Relaxed structures: K2CdGeSe3S

The S and Se atoms of K2CdGeSe3S were arranged in different patterns on the sites that they share. All patterns used one cell of 16 atoms with 8 of these sites, and the atoms and the lattice relaxed.

K2CdGeSe3S (Cmm2), relaxed in PBEsol (VASP):
{"group": "Cmm2", "cell": {"a": 11.092, "b": 11.205, "c": 6.735}, "sites": [["Cd", "2a", 0, 0, 0.9978], ["Cd", "2b", 0, 0.5, 0.5045], ["Ge", "2a", 0, 0, 0.5094], ["Ge", "2b", 0, 0.5, 0.0066], ["K", "4c", 0.25, 0.25, 0.0036], ["K", "4c", 0.25, 0.25, 0.5096], ["S", "4e", 0, 0.1571, 0.7164], ["Se", "4d", 0.1675, 0, 0.285], ["Se", "4d", 0.169, 0.5, 0.7864], ["Se", "4e", 0, 0.3317, 0.2242]]}

K2CdGeSe3S (Cmm2), relaxed in r2SCAN (VASP):
{"group": "Cmm2", "cell": {"a": 11.261, "b": 11.319, "c": 6.795}, "sites": [["Cd", "2a", 0, 0, 0.4964], ["Cd", "2b", 0, 0.5, 0.0017], ["Ge", "2a", 0, 0, 0.9944], ["Ge", "2b", 0, 0.5, 0.4902], ["K", "4c", 0.25, 0.25, 0.4897], ["K", "4c", 0.25, 0.25, 0.9956], ["S", "4e", 0, 0.3447, 0.2854], ["Se", "4d", 0.1646, 0.5, 0.7124], ["Se", "4d", 0.166, 0, 0.2122], ["Se", "4e", 0, 0.166, 0.779]]}

K2CdGeSe3S (P2), relaxed in PBEsol (VASP):
{"group": "P2", "cell": {"a": 6.73, "b": 7.885, "c": 7.883, "beta": 90.03}, "sites": [["Cd", "1a", 0, 0.0027, 0], ["Cd", "1d", 0.5, 0.4975, 0.5], ["Ge", "1b", 0, 0.5022, 0.5], ["Ge", "1c", 0.5, 0.0028, 0], ["K", "1a", 0, 0.5109, 0], ["K", "1b", 0, 0.0022, 0.5], ["K", "1c", 0.5, 0.5143, 0], ["K", "1d", 0.5, 0.9914, 0.5], ["S", "2e", 0.2865, 0.8465, 0.8457], ["Se", "2e", 0.218, 0.3345, 0.6708], ["Se", "2e", 0.2197, 0.6717, 0.3332], ["Se", "2e", 0.2823, 0.1716, 0.17]]}

K2CdGeSe3S (P2), relaxed in r2SCAN (VASP):
{"group": "P2", "cell": {"a": 6.791, "b": 7.988, "c": 7.983, "beta": 90.13}, "sites": [["Cd", "1a", 0, 0.0014, 0], ["Cd", "1d", 0.5, 0.4989, 0.5], ["Ge", "1b", 0, 0.5037, 0.5], ["Ge", "1c", 0.5, 0.0015, 0], ["K", "1a", 0, 0.5094, 0], ["K", "1b", 0, 0.0038, 0.5], ["K", "1c", 0.5, 0.5137, 0], ["K", "1d", 0.5, 0.9915, 0.5], ["S", "2e", 0.2886, 0.8477, 0.8474], ["Se", "2e", 0.2161, 0.3385, 0.6677], ["Se", "2e", 0.217, 0.6702, 0.3355], ["Se", "2e", 0.2847, 0.168, 0.1669]]}

K2CdGeSe3S (Cmc21), relaxed in PBEsol (VASP):
{"group": "Cmc2_1", "cell": {"a": 11.056, "b": 11.238, "c": 6.736}, "sites": [["Cd", "4a", 0, 0.2446, 0.0017], ["Ge", "4a", 0, 0.2486, 0.5082], ["K", "8b", 0.2397, 0.4975, 0.0056], ["S", "4a", 0, 0.4028, 0.7207], ["Se", "4a", 0, 0.0784, 0.7204], ["Se", "8b", 0.1688, 0.2512, 0.2861]]}

K2CdGeSe3S (Cmc21), relaxed in r2SCAN (VASP):
{"group": "Cmc2_1", "cell": {"a": 11.234, "b": 11.346, "c": 6.795}, "sites": [["Cd", "4a", 0, 0.2464, 0.9985], ["Ge", "4a", 0, 0.2503, 0.4919], ["K", "8b", 0.2411, 0.4973, 0.9937], ["S", "4a", 0, 0.403, 0.2823], ["Se", "4a", 0, 0.0824, 0.2817], ["Se", "8b", 0.1656, 0.252, 0.7119]]}
